Relaxed structures from a DFT study of the aqueous cleavage of the Si-O bond of Si(C2H5)(OH)2-OSiH3 (a cluster model of a low-k film or a silane's monolayer) by F⁻; 3 further explicit waters

They can include metastable forms and fragments. Learned potentials proposed many of the starting structures.

The reactants' complex (2 C, 1 F, 16 H, 6 O and 2 Si atoms, charge -1, singlet), relaxed in B3LYP-D4 in a continuum of water:
27
pbc="F F F"
C -2.073 2.955 0.114
C -1.042 2.418 1.12
Si -0.508 0.672 0.821
O 0.663 0.273 1.903
O -1.787 -0.344 0.899
O 0.136 0.528 -0.71
Si 1.35 1.168 -1.625
F -1.202 -2.82 0.774
O -0.277 -2.251 -1.608
O 1.217 -2.362 1.696
O 2.367 -2.453 -0.867
H -1.683 2.928 -0.916
H -2.347 3.998 0.337
H -3 2.359 0.129
H -1.436 2.483 2.149
H -0.134 3.047 1.108
H 0.952 -0.682 1.892
H -1.609 -1.337 0.867
H 1.067 2.594 -1.92
H 1.412 0.401 -2.89
H 2.648 1.069 -0.914
H -0.667 -2.561 -0.745
H -0.292 -1.281 -1.515
H 0.303 -2.625 1.405
H 1.748 -2.432 0.872
H 2.746 -3.301 -1.141
H 1.448 -2.447 -1.236

The products' complex (2 C, 1 F, 16 H, 6 O and 2 Si atoms, charge -1, singlet), relaxed in B3LYP-D4 in a continuum of water:
27
pbc="F F F"
C -2.836 -0.356 2.956
C -1.81 0.609 2.339
Si -0.385 -0.201 1.492
O 0.68 0.874 0.914
O -0.922 -1.245 0.346
O 1.944 0.363 -1.245
Si 3.507 0.719 -1.45
F 0.401 -1.111 2.604
O 0.042 1.358 -2.788
O 0.937 -2.046 -1.368
O -2.271 0.244 -1.704
H -2.375 -1.006 3.717
H -3.657 0.193 3.444
H -3.284 -1.01 2.191
H -2.298 1.268 1.599
H -1.398 1.281 3.113
H 1.213 0.676 0.058
H -0.246 -1.64 -0.281
H 3.727 1.699 -2.557
H 4.323 -0.489 -1.784
H 4.117 1.318 -0.223
H 0.198 1.022 -3.683
H 0.794 0.985 -2.236
H 1.412 -1.155 -1.364
H 1.567 -2.677 -0.99
H -1.913 -0.319 -0.989
H -1.467 0.645 -2.11

An intermediate (2 C, 1 F, 16 H, 6 O and 2 Si atoms, charge -1, singlet), relaxed in B3LYP-D4 in a continuum of water:
27
pbc="F F F"
C 2.849 0.337 1.741
C 2.423 0.56 0.286
Si 0.657 0.144 -0.213
O 0.33 -1.368 -0.925
O -0.515 1.383 -0.205
O 0.055 -0.464 1.295
Si -0.856 0.107 2.509
F 1.058 0.714 -1.929
O -1.229 0.554 -3.499
O -2.928 0.31 -1.183
O -2.19 -2.313 -0.513
H 2.243 0.937 2.439
H 3.905 0.617 1.9
H 2.738 -0.716 2.041
H 2.586 1.616 0.005
H 3.084 -0.013 -0.39
H 0.545 -1.387 -1.869
H -0.406 2.002 -0.941
H -2.3 0.183 2.154
H -0.729 -0.814 3.67
H -0.436 1.462 2.963
H -2.374 -2.977 -1.194
H -0.382 0.629 -3.013
H -2.81 -0.643 -0.968
H -2.176 0.741 -0.719
H -1.896 0.448 -2.786
H -1.246 -2.049 -0.658

A reactant or product on its own (2 C, 10 H, 3 O and 2 Si atoms, singlet), relaxed in B3LYP-D4 in a continuum of water:
17
pbc="F F F"
C 0.124 -1.518 -1.472
C 1.119 -0.383 -1.182
Si 0.474 0.916 -0.036
O -0.853 1.711 -0.622
O 1.714 1.959 0.257
O -0.049 0.277 1.375
Si -1.311 -0.297 2.26
H -0.164 -2.048 -0.55
H -0.801 -1.138 -1.935
H 0.556 -2.263 -2.159
H 2.049 -0.786 -0.744
H 1.422 0.115 -2.121
H -0.787 2.138 -1.489
H 1.558 2.733 0.82
H -1.802 0.764 3.173
H -0.834 -1.451 3.057
H -2.413 -0.728 1.367

A reactant or product on its own (2 C, 1 F, 7 H, 2 O and 1 Si atoms, singlet), relaxed in B3LYP-D4 in a continuum of water:
13
pbc="F F F"
C -0.721 1.35 -0.933
C -0.934 -0.013 -0.249
Si 0.607 -0.798 0.382
O 0.258 -2.243 1.055
O 1.449 0.069 1.49
F 1.615 -1.038 -0.872
H -0.061 1.263 -1.811
H -0.265 2.081 -0.245
H -1.678 1.771 -1.277
H -1.413 -0.725 -0.944
H -1.624 0.087 0.607
H 0.932 -2.729 1.554
H 1.834 0.924 1.242
